Relaxed structures from a DFT study of an adlayer of CHC on Si-terminated ZrSi2(021) (axes c < a < b)

They can include metastable forms and reference structures, such as a clean host or a free molecule. Learned potentials proposed many of the starting structures, and made any amorphous part.

A slab (C10H5Si36Zr18), relaxed in rev-vdW-DF2 with the first 30 atoms held:
69
Lattice="9.9472 0 0 -3.7619 9.2084 0 0 0 27.5" pbc="T T F"
Si 2.498 0.55 6
Si 4.559 3.619 6
Si 6.621 6.689 6
Si 7.399 1.712 6.352
Si -0.487 4.781 6.352
Si 1.575 7.851 6.352
Zr 9.669 0.187 7.045
Zr 1.783 3.256 7.045
Zr 3.845 6.326 7.045
Zr 4.782 1.242 7.301
Zr 6.844 4.311 7.301
Zr -1.041 7.381 7.301
Si -0.833 2.787 7.993
Si 1.229 5.856 7.993
Si 3.291 8.926 7.993
Si 2.007 0.879 8.345
Si 4.068 3.949 8.345
Si 6.13 7.018 8.345
Si 5.917 2.707 9.291
Si -1.969 5.777 9.291
Si 0.093 8.846 9.291
Si 8.756 0.8 9.642
Si 0.871 3.869 9.642
Si 2.932 6.939 9.642
Zr 3.141 2.345 10.335
Zr 5.202 5.414 10.335
Zr -2.683 8.484 10.335
Zr 6.14 0.33 10.591
Zr 8.202 3.4 10.591
Zr 0.316 6.469 10.591
Si 4.627 8.009 11.248
Si 0.501 1.851 11.289
Si 2.556 4.909 11.297
Si 5.409 3.057 11.633
Si -2.472 6.121 11.648
Si -0.401 9.199 11.641
Si 7.17 1.86 12.648
Si -0.694 4.923 12.633
Si 1.386 8.017 12.638
Si 4.312 6.032 12.872
Si -3.595 9.05 12.88
Si 2.19 2.93 12.996
Zr 4.521 1.445 13.678
Zr 6.555 4.464 13.667
Zr -1.262 7.527 13.669
Zr -0.483 2.477 13.792
Zr 1.697 5.655 13.823
Zr 3.745 8.645 13.788
Si 3.656 4.139 14.555
Si 1.281 0.766 14.801
Si 5.426 6.907 14.867
C 2.922 0.179 15.078
Si -0.674 4.896 15.055
C 7.075 6.363 15.1
Si 1.244 8.098 15.119
Si 7.005 1.87 15.174
C 5.008 3.182 15.177
C 8.534 0.979 15.371
C 2.722 7.109 15.36
C -1.71 6.234 15.827
C 4.029 0.196 15.92
C -0.138 1.099 15.927
C 6.158 3.262 15.964
C 3.975 7.265 15.95
H 4.176 0.808 16.82
H 0.038 1.688 16.841
H 6.368 3.979 16.767
H -1.474 6.763 16.763
H 4.134 7.908 16.829

A slab (C10H5Si36Zr18), relaxed in rev-vdW-DF2 with the first 30 atoms held:
69
Lattice="9.9472 0 0 -3.7619 9.2084 0 0 0 27.5" pbc="T T F"
Si 2.498 0.55 6
Si 4.559 3.619 6
Si 6.621 6.689 6
Si 7.399 1.712 6.352
Si -0.487 4.781 6.352
Si 1.575 7.851 6.352
Zr 9.669 0.187 7.045
Zr 1.783 3.256 7.045
Zr 3.845 6.326 7.045
Zr 4.782 1.242 7.301
Zr 6.844 4.311 7.301
Zr -1.041 7.381 7.301
Si -0.833 2.787 7.993
Si 1.229 5.856 7.993
Si 3.291 8.926 7.993
Si 2.007 0.879 8.345
Si 4.068 3.949 8.345
Si 6.13 7.018 8.345
Si 5.917 2.707 9.291
Si -1.969 5.777 9.291
Si 0.093 8.846 9.291
Si 8.756 0.8 9.642
Si 0.871 3.869 9.642
Si 2.932 6.939 9.642
Zr 3.141 2.345 10.335
Zr 5.202 5.414 10.335
Zr -2.683 8.484 10.335
Zr 6.14 0.33 10.591
Zr 8.202 3.4 10.591
Zr 0.316 6.469 10.591
Si 0.542 1.91 11.251
Si 2.604 4.979 11.279
Si 4.663 8.046 11.276
Si 5.416 3.055 11.648
Si -2.458 6.109 11.666
Si -0.414 9.186 11.668
Si 1.357 7.959 12.603
Si 7.175 1.856 12.664
Si -0.714 4.892 12.673
Si 2.239 2.992 12.848
Si 4.295 6.065 12.895
Si -3.526 9.106 12.904
Zr 4.554 1.448 13.651
Zr 6.569 4.466 13.704
Zr -1.306 7.508 13.725
Zr -0.4 2.43 13.772
Zr 1.621 5.529 13.791
Zr 3.701 8.62 13.806
Si 1.965 1.315 14.567
Si 6.005 7.708 14.841
Si 3.893 4.727 14.853
Si 7.007 1.895 15.149
C 4.928 3.276 15.12
Si 1.09 8.167 15.06
Si -0.801 4.807 15.2
C 7.065 6.276 15.153
C 8.512 0.943 15.364
C 0.706 3.826 15.373
C 2.588 7.154 15.359
C 1.064 2.523 15.745
C 6.066 3.221 15.949
C 2.978 5.95 15.933
C -1.716 6.204 15.943
C 5.119 8.932 15.924
H 0.673 2.087 16.675
H 6.277 3.858 16.819
H 2.462 5.539 16.815
H -1.46 6.836 16.806
H 4.647 8.55 16.842

A slab (C12H6Si36Zr18), relaxed in rev-vdW-DF2 with the first 30 atoms held:
72
Lattice="9.9472 0 0 -3.7619 9.2084 0 0 0 27.5" pbc="T T F"
Si 2.498 0.55 6
Si 4.559 3.619 6
Si 6.621 6.689 6
Si 7.399 1.712 6.352
Si -0.487 4.781 6.352
Si 1.575 7.851 6.352
Zr 9.669 0.187 7.045
Zr 1.783 3.256 7.045
Zr 3.845 6.326 7.045
Zr 4.782 1.242 7.301
Zr 6.844 4.311 7.301
Zr -1.041 7.381 7.301
Si -0.833 2.787 7.993
Si 1.229 5.856 7.993
Si 3.291 8.926 7.993
Si 2.007 0.879 8.345
Si 4.068 3.949 8.345
Si 6.13 7.018 8.345
Si 5.917 2.707 9.291
Si -1.969 5.777 9.291
Si 0.093 8.846 9.291
Si 8.756 0.8 9.642
Si 0.871 3.869 9.642
Si 2.932 6.939 9.642
Zr 3.141 2.345 10.335
Zr 5.202 5.414 10.335
Zr -2.683 8.484 10.335
Zr 6.14 0.33 10.591
Zr 8.202 3.4 10.591
Zr 0.316 6.469 10.591
Si 0.498 1.845 11.301
Si 2.56 4.914 11.3
Si 4.622 7.984 11.3
Si 5.416 3.052 11.641
Si -2.47 6.122 11.641
Si -0.408 9.192 11.641
Si 7.185 1.86 12.649
Si -0.7 4.929 12.649
Si 1.362 7.999 12.649
Si 2.216 2.933 12.868
Si 4.278 6.002 12.868
Si -3.607 9.071 12.868
Zr 4.523 1.405 13.658
Zr 6.585 4.474 13.658
Zr -1.3 7.544 13.657
Zr -0.425 2.495 13.819
Zr 1.637 5.564 13.818
Zr 3.699 8.633 13.819
Si 1.164 0.615 14.886
Si 3.226 3.684 14.887
Si 5.287 6.753 14.887
C 2.866 0.213 15.105
Si 6.971 1.958 15.108
C 4.928 3.282 15.104
Si -0.914 5.027 15.108
C 6.99 6.351 15.105
Si 1.147 8.097 15.109
C 8.441 0.967 15.352
C 0.556 4.038 15.352
C 2.617 7.107 15.352
C 3.997 0.246 15.916
C 6.059 3.316 15.915
C -1.826 6.385 15.915
C -0.256 1.06 15.961
C 1.806 4.129 15.961
C 3.867 7.198 15.962
H 4.143 0.84 16.828
H -0.075 1.687 16.847
H 6.205 3.91 16.828
H 1.987 4.756 16.848
H -1.679 6.98 16.827
H 4.048 7.825 16.847

A slab (C12H6Si36Zr18), relaxed in rev-vdW-DF2 with the first 30 atoms held:
72
Lattice="9.9472 0 0 -3.7619 9.2084 0 0 0 27.5" pbc="T T F"
Si 2.498 0.55 6
Si 4.559 3.619 6
Si 6.621 6.689 6
Si 7.399 1.712 6.352
Si -0.487 4.781 6.352
Si 1.575 7.851 6.352
Zr 9.669 0.187 7.045
Zr 1.783 3.256 7.045
Zr 3.845 6.326 7.045
Zr 4.782 1.242 7.301
Zr 6.844 4.311 7.301
Zr -1.041 7.381 7.301
Si -0.833 2.787 7.993
Si 1.229 5.856 7.993
Si 3.291 8.926 7.993
Si 2.007 0.879 8.345
Si 4.068 3.949 8.345
Si 6.13 7.018 8.345
Si 5.917 2.707 9.291
Si -1.969 5.777 9.291
Si 0.093 8.846 9.291
Si 8.756 0.8 9.642
Si 0.871 3.869 9.642
Si 2.932 6.939 9.642
Zr 3.141 2.345 10.335
Zr 5.202 5.414 10.335
Zr -2.683 8.484 10.335
Zr 6.14 0.33 10.591
Zr 8.202 3.4 10.591
Zr 0.316 6.469 10.591
Si 0.546 1.919 11.284
Si 2.608 4.988 11.284
Si 4.669 8.058 11.284
Si 5.415 3.045 11.647
Si -2.471 6.115 11.647
Si -0.409 9.184 11.647
Si 7.168 1.842 12.668
Si -0.717 4.912 12.668
Si 1.344 7.981 12.668
Si 2.262 2.997 12.878
Si 4.324 6.066 12.878
Si -3.562 9.136 12.878
Zr 4.516 1.396 13.679
Zr 6.578 4.465 13.679
Zr -1.307 7.535 13.679
Zr -0.421 2.47 13.801
Zr 1.641 5.54 13.801
Zr 3.703 8.609 13.801
Si 1.855 1.591 14.795
Si 3.916 4.661 14.795
Si 5.978 7.73 14.795
C 2.898 0.163 15.117
C 4.959 3.233 15.117
C 7.021 6.302 15.117
Si 7.005 1.884 15.155
Si -0.88 4.954 15.155
Si 1.182 8.023 15.155
C 8.527 0.958 15.373
C 0.641 4.027 15.374
C 2.703 7.097 15.373
C 4.04 0.168 15.94
C 1.022 2.807 15.916
C 6.101 3.238 15.94
C 3.084 5.877 15.916
C -1.784 6.307 15.94
C 5.146 8.947 15.916
H 4.256 0.852 16.771
H 0.554 2.416 16.833
H 6.318 3.921 16.771
H 2.616 5.486 16.833
H -1.567 6.991 16.771
H 4.678 8.555 16.833

A slab (C12H6Si36Zr18), relaxed in rev-vdW-DF2 with the first 30 atoms held:
72
Lattice="9.9472 0 0 -3.7619 9.2084 0 0 0 27.5" pbc="T T F"
Si 2.498 0.55 6
Si 4.559 3.619 6
Si 6.621 6.689 6
Si 7.399 1.712 6.352
Si -0.487 4.781 6.352
Si 1.575 7.851 6.352
Zr 9.669 0.187 7.045
Zr 1.783 3.256 7.045
Zr 3.845 6.326 7.045
Zr 4.782 1.242 7.301
Zr 6.844 4.311 7.301
Zr -1.041 7.381 7.301
Si -0.833 2.787 7.993
Si 1.229 5.856 7.993
Si 3.291 8.926 7.993
Si 2.007 0.879 8.345
Si 4.068 3.949 8.345
Si 6.13 7.018 8.345
Si 5.917 2.707 9.291
Si -1.969 5.777 9.291
Si 0.093 8.846 9.291
Si 8.756 0.8 9.642
Si 0.871 3.869 9.642
Si 2.932 6.939 9.642
Zr 3.141 2.345 10.335
Zr 5.202 5.414 10.335
Zr -2.683 8.484 10.335
Zr 6.14 0.33 10.591
Zr 8.202 3.4 10.591
Zr 0.316 6.469 10.591
Si 0.499 1.844 11.306
Si 2.577 4.923 11.294
Si 4.637 7.982 11.3
Si 5.398 3.038 11.646
Si -0.402 9.182 11.636
Si -2.479 6.123 11.663
Si -0.671 4.895 12.576
Si 1.388 7.999 12.624
Si 7.182 1.847 12.651
Si 2.174 2.975 12.831
Si -3.627 9.097 12.82
Si 4.301 6.025 12.884
Zr 4.472 1.397 13.703
Zr 6.547 4.481 13.718
Zr -1.283 7.552 13.737
Zr -0.424 2.502 13.836
Zr 1.634 5.574 13.821
Zr 3.74 8.609 13.836
C 2.748 0.469 14.929
Si 3.085 3.624 14.919
Si -0.993 5.085 14.992
Si 5.407 6.703 15.026
Si 1.228 8.11 15.014
Si 0.964 0.138 15.058
Si 6.942 1.99 15.079
C 4.821 3.353 15.077
C 7.439 6.124 15.132
C 8.377 0.975 15.37
C 0.434 4.045 15.405
C 2.63 7.053 15.37
C -2.924 7.427 15.722
C -0.065 9.139 15.806
C -0.314 1.093 15.957
C 5.869 3.169 15.965
C 1.685 4.153 15.998
C 3.89 7.184 15.957
H -0.073 1.783 16.777
H -2.715 7.562 16.798
H 4.059 7.836 16.827
H 1.894 4.771 16.883
H -0.141 9.181 16.908
H 5.946 3.598 16.978

A slab (C12H6Si36Zr18), relaxed in rev-vdW-DF2 with the first 30 atoms held:
72
Lattice="9.9472 0 0 -3.7619 9.2084 0 0 0 27.5" pbc="T T F"
Si 2.498 0.55 6
Si 4.559 3.619 6
Si 6.621 6.689 6
Si 7.399 1.712 6.352
Si -0.487 4.781 6.352
Si 1.575 7.851 6.352
Zr 9.669 0.187 7.045
Zr 1.783 3.256 7.045
Zr 3.845 6.326 7.045
Zr 4.782 1.242 7.301
Zr 6.844 4.311 7.301
Zr -1.041 7.381 7.301
Si -0.833 2.787 7.993
Si 1.229 5.856 7.993
Si 3.291 8.926 7.993
Si 2.007 0.879 8.345
Si 4.068 3.949 8.345
Si 6.13 7.018 8.345
Si 5.917 2.707 9.291
Si -1.969 5.777 9.291
Si 0.093 8.846 9.291
Si 8.756 0.8 9.642
Si 0.871 3.869 9.642
Si 2.932 6.939 9.642
Zr 3.141 2.345 10.335
Zr 5.202 5.414 10.335
Zr -2.683 8.484 10.335
Zr 6.14 0.33 10.591
Zr 8.202 3.4 10.591
Zr 0.316 6.469 10.591
Si 0.509 1.842 11.283
Si 2.567 4.904 11.294
Si 4.62 7.978 11.283
Si -0.418 9.173 11.632
Si 5.402 3.058 11.673
Si -2.476 6.11 11.654
Si 7.223 1.864 12.589
Si -0.694 4.943 12.655
Si 1.363 7.986 12.66
Si 2.232 2.927 12.889
Si 4.279 6 12.851
Si -3.628 9.06 12.878
Zr 4.538 1.393 13.659
Zr -1.274 7.59 13.679
Zr -0.388 2.528 13.801
Zr 6.58 4.509 13.765
Zr 1.687 5.557 13.813
Zr 3.731 8.668 13.802
Si 1.206 0.709 14.841
Si 5.38 6.848 14.833
Si 7.019 1.972 15.008
Si 3.349 3.682 14.961
C 2.941 0.339 15.102
Si -0.783 5.095 15.109
C 7.125 6.542 15.123
Si 1.242 8.106 15.126
C 5.471 2.868 15.248
C 0.596 3.977 15.349
C 8.452 0.956 15.381
C 2.681 7.058 15.368
C 4.945 4.053 15.762
C -0.23 1.077 15.946
C 1.853 4.108 15.922
C 3.94 7.226 15.926
C -0.314 8.546 15.944
C 7.641 5.535 15.96
H 5.253 4.588 16.665
H -0.046 1.679 16.849
H 2.024 4.716 16.825
H 4.107 7.849 16.817
H -0.811 8.122 16.828
H 7.182 5.117 16.866

A slab (C14H7Si36Zr18), relaxed in rev-vdW-DF2 with the first 30 atoms held:
75
Lattice="9.9472 0 0 -3.7619 9.2084 0 0 0 27.5" pbc="T T F"
Si 2.498 0.55 6
Si 4.559 3.619 6
Si 6.621 6.689 6
Si 7.399 1.712 6.352
Si -0.487 4.781 6.352
Si 1.575 7.851 6.352
Zr 9.669 0.187 7.045
Zr 1.783 3.256 7.045
Zr 3.845 6.326 7.045
Zr 4.782 1.242 7.301
Zr 6.844 4.311 7.301
Zr -1.041 7.381 7.301
Si -0.833 2.787 7.993
Si 1.229 5.856 7.993
Si 3.291 8.926 7.993
Si 2.007 0.879 8.345
Si 4.068 3.949 8.345
Si 6.13 7.018 8.345
Si 5.917 2.707 9.291
Si -1.969 5.777 9.291
Si 0.093 8.846 9.291
Si 8.756 0.8 9.642
Si 0.871 3.869 9.642
Si 2.932 6.939 9.642
Zr 3.141 2.345 10.335
Zr 5.202 5.414 10.335
Zr -2.683 8.484 10.335
Zr 6.14 0.33 10.591
Zr 8.202 3.4 10.591
Zr 0.316 6.469 10.591
Si 0.515 1.872 11.281
Si 2.602 4.951 11.347
Si 4.647 8.019 11.273
Si 7.46 6.08 11.621
Si -0.378 9.194 11.623
Si 5.426 3.042 11.655
Si 7.224 1.808 12.593
Si -0.676 4.96 12.623
Si 2.201 2.981 12.83
Si 1.32 8.061 12.792
Si -3.624 9.143 12.85
Si 4.274 5.88 13.017
Zr -1.416 7.593 13.507
Zr 4.581 1.395 13.637
Zr 6.604 4.449 13.66
Zr -0.437 2.546 13.797
Zr 1.622 5.626 13.858
Zr 3.777 8.628 13.889
C 4.372 4.689 14.731
Si 5.947 6.979 14.86
Si 1.363 0.596 15.042
Si 6.925 1.995 15.028
Si 3.047 3.33 15.077
Si -1.127 5.247 15.194
C 0.38 4.188 15.316
C 8.477 1.024 15.363
C 3.045 1.383 15.486
C 2.191 7.359 15.466
C 5.308 5.34 15.575
C -1.067 7.043 15.742
C -2.368 7.799 15.741
C -0.212 1.254 15.908
C 1.637 4.271 15.908
C 4.115 0.609 16.046
C 3.339 7.73 15.985
Si 0.503 7.943 16.263
H 5.529 4.98 16.588
H 4.811 1.134 16.715
H -2.664 8.19 16.728
H -0.046 1.94 16.752
H 1.873 4.934 16.756
H 3.72 7.946 16.986
C 0.824 7.633 18.048
C 1.034 7.399 19.224
H 1.207 7.201 20.263

A slab (C14H7Si36Zr18), relaxed in rev-vdW-DF2 with the first 30 atoms held:
75
Lattice="9.9472 0 0 -3.7619 9.2084 0 0 0 27.5" pbc="T T F"
Si 2.498 0.55 6
Si 4.559 3.619 6
Si 6.621 6.689 6
Si 7.399 1.712 6.352
Si -0.487 4.781 6.352
Si 1.575 7.851 6.352
Zr 9.669 0.187 7.045
Zr 1.783 3.256 7.045
Zr 3.845 6.326 7.045
Zr 4.782 1.242 7.301
Zr 6.844 4.311 7.301
Zr -1.041 7.381 7.301
Si -0.833 2.787 7.993
Si 1.229 5.856 7.993
Si 3.291 8.926 7.993
Si 2.007 0.879 8.345
Si 4.068 3.949 8.345
Si 6.13 7.018 8.345
Si 5.917 2.707 9.291
Si -1.969 5.777 9.291
Si 0.093 8.846 9.291
Si 8.756 0.8 9.642
Si 0.871 3.869 9.642
Si 2.932 6.939 9.642
Zr 3.141 2.345 10.335
Zr 5.202 5.414 10.335
Zr -2.683 8.484 10.335
Zr 6.14 0.33 10.591
Zr 8.202 3.4 10.591
Zr 0.316 6.469 10.591
Si 0.538 1.923 11.291
Si 2.608 4.984 11.285
Si 4.662 8.065 11.293
Si 5.424 3.025 11.642
Si -2.451 6.106 11.633
Si -0.388 9.178 11.65
Si 7.143 1.843 12.675
Si -0.701 4.894 12.669
Si 1.353 7.962 12.687
Si 2.262 2.981 12.88
Si 4.328 6.071 12.879
Si -3.574 9.145 12.865
Zr 4.545 1.398 13.735
Zr 6.595 4.48 13.651
Zr -1.302 7.507 13.658
Zr -0.457 2.46 13.839
Zr 1.657 5.516 13.825
Zr 3.686 8.652 13.856
Si 1.841 1.586 14.79
Si 3.991 4.639 14.79
Si 6.008 7.719 14.753
C 2.857 0.135 15.088
C 5.068 3.211 15.099
C 7.049 6.3 15.106
Si -0.918 4.902 15.183
Si 1.193 7.991 15.187
C 8.532 0.94 15.439
C 0.637 4.01 15.385
C 2.714 7.059 15.389
C 1.031 2.795 15.93
C 6.233 3.223 15.892
C 3.138 5.845 15.918
C -1.765 6.306 15.939
C 5.212 8.908 15.912
C 3.939 0.078 15.969
Si 6.896 1.504 16.008
H 6.41 3.976 16.677
H 2.699 5.444 16.845
H -1.549 6.996 16.765
H 4.801 8.482 16.844
H 4.106 0.701 16.855
H 0.584 2.407 16.858
C 6.511 0.787 17.654
C 6.306 0.274 18.741
H 2.36 9.042 19.701

A slab (C14H7Si36Zr18), relaxed in rev-vdW-DF2 with the first 30 atoms held:
75
Lattice="9.9472 0 0 -3.7619 9.2084 0 0 0 27.5" pbc="T T F"
Si 2.498 0.55 6
Si 4.559 3.619 6
Si 6.621 6.689 6
Si 7.399 1.712 6.352
Si -0.487 4.781 6.352
Si 1.575 7.851 6.352
Zr 9.669 0.187 7.045
Zr 1.783 3.256 7.045
Zr 3.845 6.326 7.045
Zr 4.782 1.242 7.301
Zr 6.844 4.311 7.301
Zr -1.041 7.381 7.301
Si -0.833 2.787 7.993
Si 1.229 5.856 7.993
Si 3.291 8.926 7.993
Si 2.007 0.879 8.345
Si 4.068 3.949 8.345
Si 6.13 7.018 8.345
Si 5.917 2.707 9.291
Si -1.969 5.777 9.291
Si 0.093 8.846 9.291
Si 8.756 0.8 9.642
Si 0.871 3.869 9.642
Si 2.932 6.939 9.642
Zr 3.141 2.345 10.335
Zr 5.202 5.414 10.335
Zr -2.683 8.484 10.335
Zr 6.14 0.33 10.591
Zr 8.202 3.4 10.591
Zr 0.316 6.469 10.591
Si 4.623 7.994 11.241
Si 0.494 1.869 11.304
Si 2.545 4.9 11.252
Si 5.436 3.011 11.625
Si -2.491 6.117 11.619
Si -0.378 9.186 11.626
Si 7.252 1.872 12.652
Si 1.381 7.993 12.673
Si 4.27 5.962 12.838
Si 2.252 2.907 12.887
Si -0.799 5.034 12.854
Si -3.59 9.109 12.909
Zr -1.331 7.651 13.641
Zr 4.601 1.371 13.672
Zr 6.489 4.4 13.689
Zr 1.746 5.584 13.806
Zr 3.767 8.646 13.769
Zr -0.335 2.592 13.87
Si 5.599 6.92 14.541
Si 3.472 3.775 14.746
C -1.634 5.567 14.665
Si 1.393 0.814 14.808
C 3.012 0.128 15.094
C 5.069 3.168 15.124
Si 7.08 1.841 15.161
C 7.169 6.261 15.192
C 8.632 0.995 15.35
Si 1.335 7.883 15.318
C 2.945 7.129 15.425
C 0.797 4.051 15.451
Si -0.231 5.488 15.817
C 4.274 7.267 15.813
C 4.149 0.139 15.899
C -0.055 1.107 15.926
C 2.12 4.154 15.915
C 6.196 3.2 15.953
H 7.135 6.31 16.293
H 4.535 7.854 16.707
H 4.332 0.772 16.777
H 0.103 1.687 16.848
H 6.359 3.832 16.835
H 2.379 4.763 16.797
C -0.507 6.165 17.48
C -0.626 6.617 18.605
H -0.74 7.016 19.593

A slab (C14H7Si36Zr18), relaxed in rev-vdW-DF2 with the first 30 atoms held:
75
Lattice="9.9472 0 0 -3.7619 9.2084 0 0 0 27.5" pbc="T T F"
Si 2.498 0.55 6
Si 4.559 3.619 6
Si 6.621 6.689 6
Si 7.399 1.712 6.352
Si -0.487 4.781 6.352
Si 1.575 7.851 6.352
Zr 9.669 0.187 7.045
Zr 1.783 3.256 7.045
Zr 3.845 6.326 7.045
Zr 4.782 1.242 7.301
Zr 6.844 4.311 7.301
Zr -1.041 7.381 7.301
Si -0.833 2.787 7.993
Si 1.229 5.856 7.993
Si 3.291 8.926 7.993
Si 2.007 0.879 8.345
Si 4.068 3.949 8.345
Si 6.13 7.018 8.345
Si 5.917 2.707 9.291
Si -1.969 5.777 9.291
Si 0.093 8.846 9.291
Si 8.756 0.8 9.642
Si 0.871 3.869 9.642
Si 2.932 6.939 9.642
Zr 3.141 2.345 10.335
Zr 5.202 5.414 10.335
Zr -2.683 8.484 10.335
Zr 6.14 0.33 10.591
Zr 8.202 3.4 10.591
Zr 0.316 6.469 10.591
Si 0.489 1.847 11.306
Si 2.559 4.914 11.279
Si 4.625 7.983 11.306
Si 5.436 3.039 11.631
Si -0.406 9.188 11.643
Si -2.47 6.119 11.652
Si 7.22 1.866 12.644
Si -0.709 4.93 12.639
Si 1.366 8.015 12.668
Si 2.208 2.945 12.859
Si 4.318 5.978 12.909
Si -3.606 9.077 12.876
Zr 4.549 1.41 13.649
Zr 6.622 4.458 13.672
Zr -1.289 7.557 13.668
Zr 1.649 5.584 13.821
Zr 3.716 8.649 13.833
Zr -0.41 2.549 13.858
Si 3.246 3.695 14.844
Si 1.211 0.642 14.867
Si 5.371 6.786 14.926
C 2.904 0.196 15.113
Si 7.023 1.981 15.106
C 4.942 3.294 15.106
Si 1.143 8.072 15.173
C 8.499 0.997 15.349
C -2.176 5.798 15.25
C 0.548 4.13 15.41
C 2.644 7.125 15.355
C 7.033 6.884 15.711
Si -0.471 5.58 15.844
C 4.035 0.275 15.921
C 6.045 3.277 15.943
C 1.848 4.118 15.95
C 3.909 7.233 15.928
C -0.196 1.062 15.96
H -2.637 7.504 16.582
H 4.182 0.896 16.814
H 4.081 7.828 16.84
H -0.016 1.669 16.861
H 6.189 3.857 16.864
H 2.097 4.697 16.856
C -0.155 6.31 17.491
C 0.054 6.806 18.584
H 0.238 7.24 19.546

A slab (C16H8Si36Zr18), relaxed in rev-vdW-DF2 with the first 30 atoms held:
78
Lattice="9.9472 0 0 -3.7619 9.2084 0 0 0 27.5" pbc="T T F"
Si 2.498 0.55 6
Si 4.559 3.619 6
Si 6.621 6.689 6
Si 7.399 1.712 6.352
Si -0.487 4.781 6.352
Si 1.575 7.851 6.352
Zr 9.669 0.187 7.045
Zr 1.783 3.256 7.045
Zr 3.845 6.326 7.045
Zr 4.782 1.242 7.301
Zr 6.844 4.311 7.301
Zr -1.041 7.381 7.301
Si -0.833 2.787 7.993
Si 1.229 5.856 7.993
Si 3.291 8.926 7.993
Si 2.007 0.879 8.345
Si 4.068 3.949 8.345
Si 6.13 7.018 8.345
Si 5.917 2.707 9.291
Si -1.969 5.777 9.291
Si 0.093 8.846 9.291
Si 8.756 0.8 9.642
Si 0.871 3.869 9.642
Si 2.932 6.939 9.642
Zr 3.141 2.345 10.335
Zr 5.202 5.414 10.335
Zr -2.683 8.484 10.335
Zr 6.14 0.33 10.591
Zr 8.202 3.4 10.591
Zr 0.316 6.469 10.591
Si 0.512 1.866 11.237
Si 2.546 4.929 11.287
Si 4.62 7.997 11.251
Si 5.427 2.989 11.636
Si -2.464 6.09 11.641
Si -0.367 9.188 11.648
Si 1.446 8.001 12.622
Si 7.205 1.876 12.653
Si 4.243 5.983 12.826
Si -3.588 9.074 12.841
Si 2.297 2.905 12.913
Si -0.778 5.037 12.938
Zr -0.321 2.533 13.749
Zr 6.473 4.404 13.687
Zr -1.292 7.643 13.696
Zr 4.617 1.359 13.778
Zr 3.816 8.716 13.816
Zr 1.748 5.662 13.899
Si 5.654 6.911 14.517
Si 1.479 0.809 14.622
Si 3.53 3.813 14.824
C -1.583 5.489 14.761
C 0.276 8.555 15.037
C 7.254 6.276 15.205
C 8.667 1.067 15.38
C 5.894 2.673 15.351
C 0.742 3.899 15.397
C 2.994 7.101 15.404
C 2.983 0.161 15.487
C 0.066 1.144 15.798
C 5.127 3.782 15.751
C 4.344 7.222 15.793
Si 7.634 2.488 15.923
C 2.008 4.206 15.862
Si 1.876 8.475 15.856
Si -0.873 4.403 16.138
H 7.142 6.329 16.302
H 2.841 0.29 16.575
H 5.35 4.439 16.61
H 0.338 1.697 16.715
H 4.621 7.811 16.684
H 2.189 4.691 16.835
C 1.911 9.186 17.53
C -0.727 5.428 17.654
C 5.759 0.481 18.637
C -0.515 6.141 18.619
H -0.328 6.774 19.464
H 5.835 0.928 19.608

A slab (C16H8Si36Zr18), relaxed in rev-vdW-DF2 with the first 30 atoms held:
78
Lattice="9.9472 0 0 -3.7619 9.2084 0 0 0 27.5" pbc="T T F"
Si 2.498 0.55 6
Si 4.559 3.619 6
Si 6.621 6.689 6
Si 7.399 1.712 6.352
Si -0.487 4.781 6.352
Si 1.575 7.851 6.352
Zr 9.669 0.187 7.045
Zr 1.783 3.256 7.045
Zr 3.845 6.326 7.045
Zr 4.782 1.242 7.301
Zr 6.844 4.311 7.301
Zr -1.041 7.381 7.301
Si -0.833 2.787 7.993
Si 1.229 5.856 7.993
Si 3.291 8.926 7.993
Si 2.007 0.879 8.345
Si 4.068 3.949 8.345
Si 6.13 7.018 8.345
Si 5.917 2.707 9.291
Si -1.969 5.777 9.291
Si 0.093 8.846 9.291
Si 8.756 0.8 9.642
Si 0.871 3.869 9.642
Si 2.932 6.939 9.642
Zr 3.141 2.345 10.335
Zr 5.202 5.414 10.335
Zr -2.683 8.484 10.335
Zr 6.14 0.33 10.591
Zr 8.202 3.4 10.591
Zr 0.316 6.469 10.591
Si 0.53 1.944 11.29
Si 2.6 4.967 11.253
Si 4.659 8.054 11.263
Si 5.434 2.994 11.626
Si -2.469 6.109 11.618
Si -0.372 9.19 11.621
Si 7.166 1.847 12.686
Si 1.342 7.957 12.682
Si -3.554 9.189 12.838
Si 2.284 2.971 12.9
Si -0.809 4.958 12.87
Si 4.345 6.036 12.896
Zr -1.3 7.614 13.621
Zr 4.569 1.373 13.729
Zr 6.518 4.417 13.652
Zr 1.717 5.514 13.818
Zr 3.694 8.595 13.808
Zr -0.439 2.445 13.879
Si 6.019 7.529 14.512
C -1.637 5.522 14.703
Si 1.861 1.511 14.76
Si 3.987 4.513 14.806
C 2.927 0.107 15.092
C 5.109 3.138 15.129
C 7.197 6.293 15.197
Si 1.264 7.883 15.275
C 8.649 0.778 15.381
C 0.772 3.982 15.437
C 2.87 7.048 15.391
C 6.361 3.116 15.806
C 5.266 8.693 15.774
C 4.032 0.053 15.945
Si 6.99 1.379 15.916
C 1.062 2.72 15.925
Si -0.22 5.405 15.852
C 3.179 5.789 15.903
H 7.185 6.412 16.294
H 6.606 3.848 16.598
H 4.856 8.252 16.698
H 4.21 0.667 16.835
H 2.703 5.413 16.823
H 0.651 2.35 16.876
C -0.413 6.119 17.503
C 6.635 0.677 17.58
C -0.495 6.629 18.606
C 6.444 0.145 18.66
H -0.581 7.071 19.578
H 2.519 8.898 19.616
